Relaxed structures: P63/mmc K3Sb(0001) on I41/amd CaCrO4(110)

1 cell of K3Sb(0001) on 1 of CaCrO4(110), with [2-1-10] along [1-1-1]; the film is strained by +3.8% and −2.3% in the plane and +0.1% along its normal. The learned potential PET-MAD placed the film on the substrate, for up to three pairs of terminations. DFT then relaxed up to 6 Å on each side of the interface, with the rest of the substrate held and the rest of the film rigid, and the same atoms of each slab alone.

The interface (8 Ca, 8 Cr, 15 K, 32 O and 5 Sb atoms), relaxed in r2SCAN+rVV10:
68
Lattice="5.9858 0 0 -2.7164 5.3339 0 0 0 60.48" pbc="T T F"
O 4.767 1.315 7.279
O -1.49 4.009 7.27
Cr 4.626 2.664 8.171
Ca 0.272 5.333 8.347
O 3.267 2.35 9.082
O -0.013 2.98 9.097
O 1.309 0.356 9.866
O 1.951 4.981 9.875
Ca 1.634 2.667 10.746
Cr 5.985 0 10.785
O -0.249 1.328 11.702
O 3.524 4.003 11.698
O 2.731 1.326 12.388
O 0.539 4.006 12.39
Cr 2.993 0 13.311
Ca -1.358 2.667 13.311
O 4.31 0.377 14.237
O -1.04 4.957 14.237
O 0.318 2.29 14.937
O 2.952 3.044 14.937
Ca 0 0 15.863
Cr 1.635 2.667 15.863
O 1.897 1.322 16.789
O 1.373 4.011 16.789
O 4.889 1.322 17.489
O -1.62 4.011 17.489
Ca 2.993 0 18.415
Cr -1.358 2.667 18.415
O 3.311 2.29 19.341
O -0.041 3.044 19.341
O 1.317 0.377 20.04
O 1.952 4.957 20.04
Cr 0 0 20.966
Ca 1.635 2.667 20.966
O -0.269 1.339 21.876
O 3.517 4.008 21.906
O 0.521 4.038 22.532
O 2.703 1.365 22.675
Ca 4.602 2.66 23.481
Cr 0.303 5.323 23.511
O 4.373 0.334 24.398
O -0.969 4.887 24.48
O 0.383 2.308 24.956
O 3.06 2.894 25.47
Ca -2.628 5.251 25.907
Cr 1.505 2.74 26.075
O 1.227 4.168 26.852
O 1.371 1.495 27.181
K 3.717 1.174 28.067
K 0.712 2.947 29.363
Sb -2.284 4.677 30.015
K 3.534 1.121 31.698
K -2.219 4.645 33.514
Sb 3.62 1.066 35.302
K 0.687 2.864 35.303
K -2.219 4.645 37.091
K 3.571 1.096 38.863
K 0.666 2.877 40.651
Sb -2.267 4.675 40.651
K 3.572 1.096 42.44
K -2.219 4.645 44.212
Sb 3.62 1.066 46
K 0.687 2.864 46
K -2.219 4.645 47.789
K 3.551 1.109 49.553
K 0.637 2.906 51.344
Sb -2.308 4.708 51.414
K 3.593 1.094 53.139

The strained slab of P63/mmc K3Sb(0001) alone (15 K and 5 Sb atoms), relaxed in r2SCAN+rVV10:
20
Lattice="5.9858 0 0 -2.7164 5.3339 0 0 0 38.4" pbc="T T F"
K 3.594 1.105 6.711
K 0.607 2.909 8.515
Sb -2.329 4.71 8.454
K 3.524 1.1 10.299
K -2.237 4.63 12.064
Sb 3.602 1.05 13.853
K 0.669 2.849 13.853
K -2.237 4.63 15.642
K 3.553 1.081 17.413
K 0.648 2.862 19.202
Sb -2.285 4.66 19.202
K 3.554 1.081 20.99
K -2.237 4.63 22.762
Sb 3.602 1.05 24.551
K 0.669 2.849 24.551
K -2.237 4.63 26.339
K 3.533 1.093 28.103
K 0.619 2.891 29.895
Sb -2.326 4.693 29.964
K 3.575 1.079 31.689
